Relaxed structures from a DFT study of Rh on Ir's site at the 1/2⟨110⟩ 60° dislocation in Ir (Fm-3m)

They can include metastable forms and reference structures, such as a clean host or a free molecule. Learned potentials proposed many of the starting structures, and made any amorphous part.

The defect in the dipole's cell (Ir629Rh), relaxed in PBEsol with the first 423 atoms held:
630
Lattice="41.2196 0 -0.6772 1.2199 26.5685 0.7014 0 0 8.1259" pbc="T T T"
Ir 34.02 0.874 -0.262
Ir 29.19 1.041 -0.292
Ir 24.336 1.26 -0.314
Ir 35.643 3.057 -0.193
Ir 30.854 3.17 -0.224
Ir 26.027 3.374 -0.24
Ir 32.51 5.323 -0.163
Ir 27.737 5.492 -0.171
Ir 22.82 5.698 -0.175
Ir 40.429 3.069 -0.131
Ir 37.247 5.254 -0.142
Ir 34.148 7.5 -0.118
Ir 38.822 7.468 -0.115
Ir 29.502 7.641 -0.119
Ir 24.94 7.872 -0.109
Ir 20.484 8.04 -0.073
Ir 35.735 9.694 -0.085
Ir 31.114 9.81 -0.072
Ir 26.536 10.019 -0.053
Ir 16.011 7.983 0.024
Ir 21.998 10.23 -0.01
Ir 32.693 11.983 -0.032
Ir 28.119 12.183 -0.007
Ir 23.564 12.403 0.025
Ir 29.71 14.351 0.036
Ir 17.475 10.246 0.074
Ir 19.005 12.484 0.07
Ir 25.146 14.57 0.064
Ir 15.953 14.682 0.139
Ir 20.551 14.695 0.09
Ir 31.289 16.51 0.081
Ir 26.728 16.74 0.107
Ir 22.118 16.889 0.12
Ir 32.864 18.65 0.14
Ir 12.946 10.178 0.213
Ir 14.444 12.432 0.158
Ir 28.342 18.902 0.157
Ir 23.715 19.074 0.159
Ir 30.177 21.048 0.21
Ir 25.382 21.24 0.206
Ir 11.497 7.925 0.259
Ir 31.897 23.159 0.285
Ir 27.056 23.379 0.269
Ir 28.732 25.497 0.338
Ir 23.893 25.694 0.313
Ir 33.594 25.281 0.363
Ir 2.274 7.549 0.544
Ir 6.922 7.704 0.468
Ir 3.997 3.19 0.607
Ir 0.762 5.301 0.563
Ir 5.506 5.436 0.586
Ir 8.803 3.365 0.669
Ir 10.305 5.602 0.677
Ir 12.145 1.304 0.775
Ir 17.028 1.386 0.948
Ir 13.699 3.519 0.879
Ir 21.9 1.357 1.022
Ir 18.641 3.585 1.041
Ir 36.431 0.846 1.119
Ir 31.609 0.943 1.074
Ir 26.766 1.15 1.052
Ir 33.252 3.097 1.143
Ir 28.447 3.265 1.122
Ir 23.597 3.489 1.104
Ir 15.245 5.711 1.092
Ir 38.034 3.048 1.187
Ir 34.88 5.274 1.2
Ir 39.614 5.263 1.228
Ir 30.131 5.398 1.186
Ir 25.317 5.599 1.183
Ir 20.22 5.746 1.175
Ir 36.484 7.469 1.239
Ir 41.159 7.496 1.235
Ir 31.819 7.558 1.235
Ir 27.206 7.746 1.238
Ir 18.258 8.008 1.315
Ir 22.705 7.995 1.259
Ir 33.421 9.737 1.276
Ir 28.818 9.905 1.289
Ir 24.265 10.141 1.319
Ir 34.992 11.925 1.309
Ir 30.401 12.073 1.334
Ir 19.733 10.259 1.379
Ir 25.842 12.299 1.363
Ir 21.284 12.469 1.398
Ir 31.987 14.239 1.375
Ir 27.432 14.466 1.405
Ir 22.851 14.649 1.43
Ir 13.752 7.978 1.495
Ir 15.216 10.219 1.49
Ir 16.726 12.467 1.462
Ir 13.652 14.636 1.533
Ir 18.251 14.704 1.465
Ir 29.015 16.632 1.451
Ir 24.428 16.827 1.468
Ir 15.171 16.891 1.512
Ir 19.802 16.921 1.481
Ir 30.62 18.785 1.506
Ir 26.037 19 1.513
Ir 16.707 19.131 1.51
Ir 21.382 19.122 1.511
Ir 13.537 21.285 1.504
Ir 18.272 21.353 1.531
Ir 15.081 23.522 1.514
Ir 11.82 25.629 1.454
Ir 12.154 12.372 1.579
Ir 32.638 20.94 1.566
Ir 27.77 21.151 1.564
Ir 23.007 21.306 1.554
Ir 29.471 23.274 1.63
Ir 24.653 23.467 1.613
Ir 19.867 23.557 1.579
Ir 16.652 25.742 1.564
Ir 21.483 25.749 1.647
Ir 9.222 7.81 1.74
Ir 10.664 10.097 1.656
Ir 31.159 25.386 1.703
Ir 26.309 25.604 1.682
Ir 1.602 3.119 1.934
Ir 3.131 5.362 1.928
Ir 4.603 7.618 1.871
Ir 6.399 3.274 1.99
Ir 7.892 5.521 1.958
Ir 9.719 1.218 2.072
Ir 11.224 3.461 2.081
Ir 14.583 1.353 2.225
Ir 19.468 1.397 2.347
Ir 16.165 3.555 2.34
Ir 12.782 5.647 2.277
Ir 34.02 0.874 2.447
Ir 29.19 1.041 2.416
Ir 24.336 1.26 2.395
Ir 21.138 3.581 2.435
Ir 35.643 3.057 2.515
Ir 30.854 3.17 2.485
Ir 26.027 3.374 2.469
Ir 32.51 5.323 2.546
Ir 27.737 5.492 2.538
Ir 17.706 5.741 2.507
Ir 22.82 5.698 2.534
Ir 40.429 3.069 2.577
Ir 37.247 5.254 2.567
Ir 34.148 7.5 2.59
Ir 38.822 7.468 2.594
Ir 29.502 7.641 2.589
Ir 24.94 7.872 2.6
Ir 20.484 8.04 2.636
Ir 35.735 9.694 2.624
Ir 31.114 9.81 2.636
Ir 16.011 7.983 2.732
Ir 26.536 10.019 2.656
Ir 21.998 10.23 2.698
Ir 32.693 11.983 2.677
Ir 28.119 12.183 2.702
Ir 23.564 12.403 2.733
Ir 29.71 14.351 2.745
Ir 17.475 10.246 2.783
Ir 19.005 12.484 2.778
Ir 25.146 14.57 2.772
Ir 15.953 14.682 2.848
Ir 20.551 14.695 2.799
Ir 31.289 16.51 2.79
Ir 26.728 16.74 2.816
Ir 17.486 16.921 2.847
Ir 22.118 16.889 2.828
Ir 32.864 18.65 2.849
Ir 12.688 23.464 2.837
Ir 12.946 10.178 2.922
Ir 14.444 12.432 2.867
Ir 28.342 18.902 2.866
Ir 14.371 19.093 2.871
Ir 19.045 19.142 2.863
Ir 23.715 19.074 2.867
Ir 30.177 21.048 2.919
Ir 25.382 21.24 2.915
Ir 15.905 21.333 2.87
Ir 20.639 21.343 2.898
Ir 17.475 23.554 2.904
Ir 14.233 25.7 2.857
Ir 11.497 7.925 2.968
Ir 31.897 23.159 2.993
Ir 27.056 23.379 2.977
Ir 22.258 23.529 2.953
Ir 28.732 25.497 3.046
Ir 23.893 25.694 3.022
Ir 19.07 25.762 2.969
Ir 33.594 25.281 3.072
Ir 6.922 7.704 3.177
Ir 3.997 3.19 3.316
Ir 0.762 5.301 3.272
Ir 5.506 5.436 3.295
Ir 2.274 7.549 3.253
Ir 8.803 3.365 3.377
Ir 10.305 5.602 3.386
Ir 12.145 1.304 3.484
Ir 13.699 3.519 3.587
Ir 17.028 1.386 3.657
Ir 21.9 1.357 3.731
Ir 18.641 3.585 3.749
Ir 36.431 0.846 3.828
Ir 31.609 0.943 3.783
Ir 26.766 1.15 3.761
Ir 28.447 3.265 3.831
Ir 23.597 3.489 3.813
Ir 15.245 5.711 3.801
Ir 38.034 3.048 3.895
Ir 33.252 3.097 3.852
Ir 34.88 5.274 3.908
Ir 39.614 5.263 3.937
Ir 30.131 5.398 3.894
Ir 25.317 5.599 3.892
Ir 20.22 5.746 3.883
Ir 36.484 7.469 3.947
Ir 41.159 7.496 3.944
Ir 31.819 7.558 3.943
Ir 27.206 7.746 3.947
Ir 18.258 8.008 4.023
Ir 22.705 7.995 3.968
Ir 33.421 9.737 3.985
Ir 28.818 9.905 3.998
Ir 24.265 10.141 4.028
Ir 34.992 11.925 4.018
Ir 30.401 12.073 4.043
Ir 19.733 10.259 4.088
Ir 25.842 12.299 4.071
Ir 21.284 12.469 4.106
Ir 31.987 14.239 4.084
Ir 27.432 14.466 4.114
Ir 22.851 14.649 4.139
Ir 13.752 7.978 4.203
Ir 15.216 10.219 4.199
Ir 16.726 12.467 4.17
Ir 13.652 14.636 4.241
Ir 18.251 14.704 4.174
Ir 29.015 16.632 4.16
Ir 24.428 16.827 4.177
Ir 15.171 16.891 4.221
Ir 19.802 16.921 4.19
Ir 30.62 18.785 4.215
Ir 26.037 19 4.222
Ir 16.707 19.132 4.218
Ir 21.382 19.122 4.219
Ir 13.537 21.285 4.213
Ir 18.272 21.353 4.239
Ir 15.081 23.522 4.222
Ir 11.82 25.629 4.163
Ir 12.154 12.372 4.288
Ir 32.638 20.94 4.275
Ir 27.77 21.151 4.273
Ir 23.007 21.306 4.263
Ir 29.471 23.274 4.339
Ir 24.653 23.467 4.322
Ir 19.867 23.557 4.287
Ir 16.652 25.742 4.273
Ir 9.222 7.81 4.449
Ir 10.664 10.097 4.365
Ir 31.159 25.386 4.411
Ir 26.309 25.604 4.39
Ir 21.483 25.749 4.355
Ir 1.602 3.119 4.642
Ir 3.131 5.362 4.637
Ir 4.603 7.618 4.579
Ir 6.399 3.274 4.699
Ir 7.892 5.521 4.667
Ir 9.719 1.218 4.78
Ir 11.224 3.461 4.79
Ir 14.583 1.353 4.933
Ir 16.165 3.555 5.048
Ir 12.782 5.647 4.985
Ir 29.19 1.041 5.125
Ir 24.336 1.26 5.103
Ir 19.468 1.397 5.056
Ir 21.138 3.581 5.144
Ir 34.02 0.874 5.156
Ir 35.643 3.057 5.224
Ir 30.854 3.17 5.194
Ir 26.027 3.374 5.178
Ir 27.737 5.492 5.246
Ir 17.706 5.741 5.216
Ir 22.82 5.698 5.243
Ir 40.429 3.069 5.286
Ir 32.51 5.323 5.254
Ir 37.247 5.254 5.275
Ir 34.148 7.5 5.299
Ir 38.822 7.468 5.302
Ir 29.502 7.641 5.298
Ir 24.94 7.872 5.308
Ir 20.484 8.04 5.344
Ir 35.735 9.694 5.333
Ir 31.114 9.81 5.345
Ir 16.011 7.983 5.441
Ir 26.536 10.019 5.365
Ir 21.998 10.23 5.407
Ir 32.693 11.983 5.385
Ir 28.119 12.183 5.411
Ir 23.564 12.403 5.442
Ir 17.475 10.246 5.492
Ir 19.005 12.484 5.487
Ir 29.71 14.351 5.454
Ir 25.146 14.57 5.481
Ir 20.551 14.695 5.508
Ir 31.289 16.51 5.499
Ir 26.728 16.74 5.525
Ir 22.118 16.889 5.537
Ir 12.688 23.464 5.546
Ir 12.946 10.178 5.63
Ir 14.444 12.432 5.576
Ir 15.953 14.682 5.556
Ir 17.486 16.921 5.556
Ir 32.864 18.65 5.557
Ir 28.342 18.902 5.574
Ir 14.371 19.093 5.58
Ir 19.045 19.142 5.572
Ir 23.715 19.074 5.576
Ir 30.177 21.048 5.628
Ir 25.382 21.24 5.623
Ir 15.905 21.333 5.579
Ir 20.639 21.343 5.607
Ir 17.475 23.554 5.613
Ir 14.233 25.7 5.565
Ir 11.497 7.925 5.676
Ir 31.897 23.159 5.702
Ir 27.056 23.379 5.686
Ir 22.258 23.529 5.662
Ir 23.893 25.694 5.73
Ir 19.07 25.762 5.678
Ir 33.594 25.281 5.78
Ir 28.732 25.497 5.755
Ir 6.922 7.704 5.885
Ir 3.997 3.19 6.024
Ir 0.762 5.301 5.981
Ir 5.506 5.436 6.003
Ir 2.274 7.549 5.961
Ir 8.803 3.365 6.086
Ir 10.305 5.602 6.094
Ir 12.145 1.304 6.192
Ir 13.699 3.519 6.296
Ir 17.028 1.386 6.366
Ir 21.9 1.357 6.439
Ir 36.431 0.846 6.537
Ir 31.609 0.943 6.492
Ir 26.766 1.15 6.47
Ir 28.447 3.265 6.539
Ir 23.597 3.489 6.521
Ir 18.641 3.585 6.458
Ir 15.245 5.711 6.509
Ir 38.034 3.048 6.604
Ir 33.252 3.097 6.561
Ir 34.88 5.274 6.617
Ir 39.614 5.263 6.645
Ir 30.131 5.398 6.603
Ir 25.317 5.599 6.6
Ir 20.22 5.746 6.592
Ir 36.484 7.469 6.656
Ir 41.159 7.496 6.652
Ir 31.819 7.558 6.652
Ir 27.206 7.746 6.655
Ir 18.258 8.008 6.732
Ir 22.705 7.995 6.677
Ir 33.421 9.737 6.694
Ir 28.818 9.905 6.707
Ir 24.265 10.141 6.737
Ir 34.992 11.925 6.726
Ir 19.733 10.259 6.796
Ir 30.401 12.073 6.752
Ir 25.842 12.299 6.78
Ir 21.284 12.469 6.815
Ir 31.987 14.239 6.792
Ir 27.432 14.466 6.823
Ir 22.851 14.649 6.848
Ir 13.752 7.978 6.912
Ir 15.216 10.219 6.908
Ir 16.726 12.467 6.879
Ir 18.251 14.704 6.882
Ir 29.015 16.632 6.869
Ir 24.428 16.827 6.886
Ir 15.171 16.891 6.929
Ir 19.802 16.921 6.899
Ir 30.62 18.785 6.923
Ir 26.037 19 6.931
Ir 16.707 19.132 6.927
Ir 21.382 19.122 6.928
Ir 13.537 21.285 6.922
Ir 18.272 21.353 6.948
Ir 15.081 23.522 6.931
Ir 11.82 25.629 6.871
Ir 12.154 12.372 6.997
Ir 13.652 14.636 6.95
Ir 32.638 20.94 6.983
Ir 27.77 21.151 6.981
Ir 23.007 21.306 6.971
Ir 29.471 23.274 7.048
Ir 24.653 23.467 7.03
Ir 19.867 23.557 6.996
Ir 16.652 25.742 6.982
Ir 10.664 10.097 7.074
Ir 31.159 25.386 7.12
Ir 26.309 25.604 7.099
Ir 21.483 25.749 7.064
Ir 9.222 7.81 7.158
Ir 3.131 5.362 7.346
Ir 4.603 7.618 7.288
Ir 1.602 3.119 7.351
Ir 6.399 3.274 7.407
Ir 7.892 5.521 7.376
Ir 9.719 1.218 7.489
Ir 11.224 3.461 7.498
Ir 14.583 1.353 7.642
Ir 12.782 5.647 7.694
Ir 19.468 1.397 7.765
Ir 16.165 3.555 7.757
Ir 21.138 3.581 7.852
Ir 17.706 5.741 7.925
Ir 17.486 16.921 8.265
Ir 14.371 19.093 8.289
Ir 19.045 19.142 8.28
Ir 15.905 21.333 8.287
Ir 20.639 21.343 8.316
Ir 12.688 23.464 8.254
Ir 17.475 23.554 8.321
Ir 14.233 25.7 8.274
Ir 22.258 23.529 8.371
Ir 19.07 25.762 8.387
Ir 38.848 0.854 -0.192
Ir 40.367 9.702 -0.11
Ir 37.292 11.902 -0.063
Ir 38.825 14.133 -0.052
Ir 40.343 16.379 -0.072
Ir 34.266 14.157 0.004
Ir 35.823 16.354 0.03
Ir 41.811 18.627 -0.046
Ir 37.311 18.582 0.093
Ir 11.351 14.57 0.23
Ir 35.216 20.876 0.217
Ir 9.859 12.287 0.304
Ir 40.242 20.882 0.271
Ir 36.83 23.016 0.338
Ir 8.376 9.992 0.387
Ir 5.27 12.089 0.448
Ir 6.76 14.385 0.361
Ir 3.666 16.476 0.447
Ir 38.462 25.214 0.426
Ir 3.774 9.811 0.503
Ir 2.172 14.212 0.518
Ir 41.778 23.074 0.463
Ir 2.463 0.949 0.602
Ir 0.671 11.952 0.554
Ir 7.293 1.122 0.677
Ir 38.051 9.682 1.26
Ir 39.592 11.915 1.266
Ir 36.546 14.124 1.335
Ir 41.106 14.163 1.256
Ir 38.085 16.355 1.34
Ir 3.971 20.988 1.334
Ir 2.131 25.278 1.269
Ir 33.557 16.404 1.414
Ir 39.551 18.62 1.4
Ir 5.479 23.208 1.387
Ir 6.986 25.451 1.381
Ir 35.088 18.575 1.477
Ir 12.037 19.035 1.535
Ir 8.787 21.141 1.48
Ir 10.29 23.388 1.456
Ir 9.054 14.484 1.645
Ir 10.546 16.769 1.584
Ir 7.397 18.868 1.626
Ir 37.769 20.859 1.585
Ir 7.565 12.187 1.735
Ir 5.947 16.581 1.71
Ir 39.315 23.041 1.738
Ir 34.341 23.053 1.657
Ir 36.026 25.219 1.743
Ir 6.079 9.894 1.807
Ir 4.466 14.288 1.795
Ir 40.907 25.241 1.844
Ir 0.048 0.886 1.903
Ir 1.461 9.747 1.896
Ir 2.972 12.012 1.861
Ir 1.389 16.413 1.891
Rh 2.839 18.659 1.852
Ir 4.875 1.031 1.996
Ir 1.476 20.94 2.422
Ir 38.848 0.854 2.517
Ir 40.367 9.702 2.598
Ir 37.292 11.902 2.645
Ir 40.343 16.38 2.637
Ir 38.825 14.133 2.656
Ir 34.266 14.157 2.712
Ir 35.823 16.354 2.739
Ir 41.805 18.632 2.663
Ir 3.043 23.114 2.66
Ir 4.558 25.356 2.692
Ir 37.311 18.582 2.803
Ir 6.389 21.053 2.803
Ir 11.166 21.22 2.848
Ir 7.886 23.3 2.779
Ir 9.406 25.544 2.772
Ir 11.351 14.57 2.939
Ir 12.857 16.839 2.896
Ir 9.711 18.96 2.922
Ir 35.218 20.876 2.926
Ir 9.859 12.287 3.013
Ir 8.243 16.68 2.993
Ir 40.235 20.883 2.979
Ir 36.83 23.017 3.046
Ir 8.376 9.992 3.096
Ir 6.76 14.385 3.069
Ir 5.101 18.751 3.074
Ir 38.462 25.214 3.135
Ir 3.773 9.811 3.212
Ir 5.27 12.09 3.157
Ir 2.172 14.21 3.227
Ir 3.665 16.471 3.156
Ir 41.779 23.072 3.172
Ir 2.462 0.949 3.311
Ir 0.671 11.951 3.263
Ir 7.292 1.121 3.386
Ir 38.051 9.683 3.968
Ir 39.591 11.914 3.975
Ir 36.546 14.124 4.044
Ir 41.105 14.16 3.965
Ir 38.084 16.354 4.049
Ir 3.959 20.979 4.034
Ir 2.131 25.278 3.978
Ir 33.558 16.404 4.123
Ir 39.552 18.618 4.107
Ir 5.478 23.206 4.096
Ir 6.986 25.451 4.09
Ir 35.088 18.575 4.185
Ir 12.038 19.035 4.243
Ir 8.788 21.141 4.188
Ir 10.29 23.388 4.164
Ir 10.546 16.769 4.292
Ir 7.394 18.869 4.331
Ir 37.767 20.86 4.294
Ir 7.565 12.187 4.444
Ir 9.054 14.484 4.354
Ir 5.95 16.579 4.418
Ir 39.315 23.041 4.448
Ir 34.341 23.053 4.366
Ir 6.079 9.893 4.516
Ir 4.466 14.287 4.503
Ir 36.026 25.219 4.452
Ir 0.048 0.886 4.612
Ir 1.461 9.747 4.604
Ir 2.971 12.01 4.57
Ir 1.388 16.413 4.594
Ir 2.838 18.649 4.566
Ir 40.908 25.239 4.553
Ir 4.875 1.031 4.705
Ir 1.473 20.931 5.127
Ir 38.848 0.855 5.226
Ir 40.367 9.702 5.307
Ir 40.343 16.377 5.345
Ir 37.292 11.902 5.354
Ir 38.825 14.133 5.365
Ir 34.266 14.158 5.421
Ir 35.824 16.354 5.447
Ir 41.805 18.629 5.372
Ir 3.044 23.112 5.369
Ir 4.558 25.355 5.4
Ir 37.314 18.581 5.511
Ir 6.393 21.055 5.512
Ir 7.887 23.301 5.488
Ir 9.407 25.544 5.481
Ir 11.351 14.57 5.647
Ir 12.856 16.839 5.605
Ir 9.708 18.96 5.63
Ir 35.218 20.876 5.635
Ir 11.166 21.22 5.557
Ir 9.859 12.287 5.722
Ir 8.244 16.68 5.701
Ir 40.236 20.882 5.688
Ir 8.376 9.992 5.804
Ir 6.76 14.385 5.778
Ir 5.107 18.753 5.784
Ir 36.831 23.017 5.755
Ir 38.463 25.214 5.843
Ir 3.774 9.812 5.921
Ir 5.269 12.095 5.865
Ir 2.172 14.212 5.935
Ir 3.665 16.477 5.863
Ir 41.782 23.07 5.883
Ir 2.462 0.949 6.02
Ir 0.671 11.953 5.971
Ir 7.292 1.121 6.094
Ir 38.051 9.683 6.677
Ir 39.591 11.914 6.683
Ir 41.105 14.16 6.674
Ir 2.13 25.277 6.686
Ir 36.546 14.124 6.753
Ir 33.558 16.404 6.831
Ir 38.085 16.354 6.758
Ir 39.553 18.62 6.822
Ir 3.972 20.983 6.754
Ir 5.481 23.209 6.804
Ir 6.988 25.452 6.798
Ir 35.088 18.575 6.894
Ir 8.788 21.141 6.897
Ir 10.29 23.388 6.873
Ir 10.546 16.769 7.001
Ir 7.396 18.868 7.045
Ir 12.037 19.035 6.952
Ir 37.767 20.859 7.002
Ir 9.054 14.484 7.062
Ir 5.95 16.578 7.127
Ir 34.34 23.053 7.074
Ir 6.079 9.893 7.224
Ir 7.565 12.187 7.152
Ir 4.466 14.288 7.213
Ir 39.317 23.04 7.156
Ir 36.026 25.219 7.161
Ir 0.048 0.886 7.32
Ir 1.461 9.747 7.313
Ir 2.971 12.011 7.279
Ir 1.388 16.414 7.311
Ir 2.846 18.65 7.267
Ir 40.907 25.24 7.261
Ir 4.875 1.031 7.413
Ir 1.487 20.928 7.843
Ir 3.042 23.115 8.077
Ir 4.558 25.356 8.109
Ir 6.394 21.055 8.222
Ir 7.888 23.301 8.197
Ir 9.407 25.544 8.189
Ir 12.856 16.839 8.313
Ir 9.71 18.96 8.339
Ir 11.165 21.22 8.265
Ir 8.243 16.68 8.41
Ir 5.109 18.753 8.493
